Relaxed structures from a DFT study of these cases:
- Cu in place of one Ru atom 0.2 Å below the Ru/Si-terminated CsCl-type RuSi(110) surface
- Cu in place of one Ru atom 2.2 Å below the Ru/Si-terminated CsCl-type RuSi(110) surface
- Cu in place of one Ru atom 4.2 Å below the Ru/Si-terminated CsCl-type RuSi(110) surface

They can include metastable forms, forms that only their symmetry keeps from distorting, and reference structures, such as a clean host or a free molecule. Many lattices were held, and may come from another functional. Learned potentials proposed many of the starting structures, and made any amorphous part.

A slab (1 Cu, 35 Ru and 36 Si atoms), relaxed in rev-vdW-DF2 with the first 24 atoms held:
72
Lattice="8.7915 0 0 -2.9305 8.2887 0 0 0 23.9" pbc="T T F"
Ru 4.396 0 5.5
Si 1.954 0.691 5.5
Ru -0.488 1.381 5.5
Si 5.861 2.072 5.5
Ru 3.419 2.763 5.5
Si 0.977 3.454 5.5
Ru -1.465 4.144 5.5
Si 4.884 4.835 5.5
Ru 2.442 5.526 5.5
Si 0 6.216 5.5
Ru -2.442 6.907 5.5
Si 3.907 7.598 5.5
Si 0 0 7.572
Ru 6.349 0.691 7.572
Si 3.907 1.381 7.572
Ru 1.465 2.072 7.572
Si -0.977 2.763 7.572
Ru 5.373 3.454 7.572
Si 2.93 4.144 7.572
Ru 0.488 4.835 7.572
Si -1.954 5.526 7.572
Ru 4.396 6.216 7.572
Si 1.954 6.907 7.572
Ru -0.489 7.598 7.572
Ru 4.401 0.001 9.641
Si 1.954 0.694 9.641
Ru 8.296 1.378 9.63
Si 5.861 2.072 9.641
Ru 3.426 2.766 9.63
Si 0.977 3.45 9.641
Ru 7.321 4.143 9.641
Si 4.882 4.836 9.643
Ru 2.442 5.527 9.639
Si 0 6.216 9.634
Ru -2.441 6.906 9.639
Si 3.91 7.597 9.643
Si 0.007 0.007 11.728
Ru 6.365 0.697 11.723
Si 3.901 1.384 11.726
Ru 1.465 2.072 11.67
Si -0.971 2.76 11.726
Ru 5.357 3.447 11.723
Si 2.924 4.137 11.728
Ru 0.481 4.836 11.703
Si 6.835 5.526 11.726
Ru 4.396 6.216 11.716
Si 1.957 6.907 11.726
Ru -0.48 7.597 11.704
Ru 4.404 0.007 13.755
Si 1.97 0.654 13.808
Ru -0.401 1.413 13.761
Si 5.861 2.072 13.836
Ru 3.332 2.73 13.761
Si 0.96 3.489 13.809
Ru 7.318 4.137 13.755
Si 4.877 4.833 13.834
Ru 2.431 5.517 13.75
Si 0 6.216 13.84
Ru -2.431 6.915 13.75
Si 3.914 7.599 13.834
Ru 6.425 0.712 15.761
Cu 1.465 2.072 15.848
Ru 5.297 3.432 15.761
Ru 0.482 4.807 15.786
Ru 4.395 6.216 15.768
Ru -0.482 7.626 15.786
Si 3.986 1.32 15.931
Si 7.735 2.824 15.932
Si 2.921 4.205 15.925
Si 5.87 8.228 15.925
Si 6.808 5.503 15.983
Si 1.983 6.93 15.983

A slab (1 Cu, 35 Ru and 36 Si atoms), relaxed in rev-vdW-DF2 with the first 24 atoms held:
72
Lattice="8.7915 0 0 -2.9305 8.2887 0 0 0 23.9" pbc="T T F"
Ru 4.396 0 5.5
Si 1.954 0.691 5.5
Ru -0.488 1.381 5.5
Si 5.861 2.072 5.5
Ru 3.419 2.763 5.5
Si 0.977 3.454 5.5
Ru -1.465 4.144 5.5
Si 4.884 4.835 5.5
Ru 2.442 5.526 5.5
Si 0 6.216 5.5
Ru -2.442 6.907 5.5
Si 3.907 7.598 5.5
Si 0 0 7.572
Ru 6.349 0.691 7.572
Si 3.907 1.381 7.572
Ru 1.465 2.072 7.572
Si -0.977 2.763 7.572
Ru 5.373 3.454 7.572
Si 2.93 4.144 7.572
Ru 0.488 4.835 7.572
Si -1.954 5.526 7.572
Ru 4.396 6.216 7.572
Si 1.954 6.907 7.572
Ru -0.489 7.598 7.572
Ru 4.396 0 9.636
Si 1.956 0.691 9.642
Ru -0.482 1.381 9.632
Si 5.865 2.071 9.639
Ru 3.429 2.767 9.645
Si 0.976 3.452 9.641
Ru -1.465 4.144 9.64
Si 4.885 4.836 9.641
Ru 2.433 5.521 9.646
Si -0.003 6.217 9.639
Ru 6.343 6.908 9.632
Si 3.905 7.597 9.642
Ru 6.356 0.697 11.703
Si 3.913 1.375 11.725
Ru 1.473 2.078 11.713
Si -0.965 2.741 11.689
Ru 5.418 3.468 11.737
Si 2.932 4.144 11.723
Ru 0.444 4.819 11.736
Si 6.827 5.546 11.689
Ru 4.389 6.209 11.714
Si 1.949 6.912 11.725
Ru -0.495 7.59 11.703
Si -2.93 8.288 11.734
Ru -0.496 1.417 13.725
Ru 3.456 2.774 13.736
Ru 2.407 5.513 13.737
Ru 6.359 6.868 13.726
Ru 1.466 8.287 13.73
Si 1.963 0.694 13.83
Si 5.857 2.035 13.832
Si 1.016 3.435 13.83
Cu -1.464 4.143 13.762
Si 4.846 4.852 13.83
Si 0.005 6.251 13.832
Si 3.899 7.593 13.83
Ru 5.487 3.488 15.721
Ru 0.376 4.798 15.721
Ru 6.356 0.678 15.767
Ru 1.492 2.079 15.76
Ru 4.371 6.207 15.76
Ru -0.494 7.608 15.767
Si 3.941 1.432 15.943
Si 2.932 4.143 15.929
Si 1.922 6.855 15.943
Si 0.001 -0.001 16.007
Si -0.925 2.615 16.072
Si -2.004 5.671 16.071

A slab (1 Cu, 35 Ru and 36 Si atoms), relaxed in rev-vdW-DF2 with the first 24 atoms held:
72
Lattice="8.7915 0 0 -2.9305 8.2887 0 0 0 23.9" pbc="T T F"
Ru 4.396 0 5.5
Si 1.954 0.691 5.5
Ru -0.488 1.381 5.5
Si 5.861 2.072 5.5
Ru 3.419 2.763 5.5
Si 0.977 3.454 5.5
Ru -1.465 4.144 5.5
Si 4.884 4.835 5.5
Ru 2.442 5.526 5.5
Si 0 6.216 5.5
Ru -2.442 6.907 5.5
Si 3.907 7.598 5.5
Si 0 0 7.572
Ru 6.349 0.691 7.572
Si 3.907 1.381 7.572
Ru 1.465 2.072 7.572
Si -0.977 2.763 7.572
Ru 5.373 3.454 7.572
Si 2.93 4.144 7.572
Ru 0.488 4.835 7.572
Si -1.954 5.526 7.572
Ru 4.396 6.216 7.572
Si 1.954 6.907 7.572
Ru -0.489 7.598 7.572
Si 1.942 0.716 9.611
Ru 8.302 1.377 9.64
Si 5.86 2.074 9.64
Ru 3.417 2.756 9.639
Si 0.977 3.454 9.65
Ru -1.464 4.152 9.639
Si 4.885 4.833 9.64
Ru 2.443 5.531 9.64
Si 0.011 6.191 9.611
Si 3.907 7.598 9.64
Ru -2.409 6.92 9.663
Ru 1.432 8.277 9.663
Si 8.753 0.019 11.725
Ru 6.331 0.687 11.702
Si 3.913 1.413 11.726
Ru 1.47 2.045 11.691
Si 7.813 2.763 11.73
Ru 5.372 3.454 11.702
Si 2.932 4.144 11.73
Ru 0.484 4.862 11.691
Si 6.832 5.494 11.725
Ru 4.414 6.22 11.702
Si 1.992 6.888 11.725
Cu -0.489 7.598 11.703
Ru -0.481 1.381 13.732
Ru 3.405 2.753 13.731
Ru -1.451 4.153 13.731
Ru 2.434 5.525 13.733
Ru -2.375 6.931 13.68
Ru 1.398 8.264 13.68
Si 5.852 2.07 13.835
Si 4.893 4.838 13.835
Si 3.907 7.598 13.829
Si 1.939 0.728 13.892
Si 0.977 3.453 13.863
Si 0.015 6.18 13.892
Ru 6.319 0.681 15.745
Ru 4.425 6.226 15.745
Ru 1.457 2.085 15.803
Ru 5.372 3.454 15.763
Ru 0.495 4.823 15.803
Ru -0.488 7.599 15.782
Si 8.78 0.022 15.962
Si 3.897 1.394 15.964
Si 7.798 2.747 15.977
Si 2.945 4.16 15.977
Si -1.944 5.515 15.964
Si 1.964 6.884 15.962
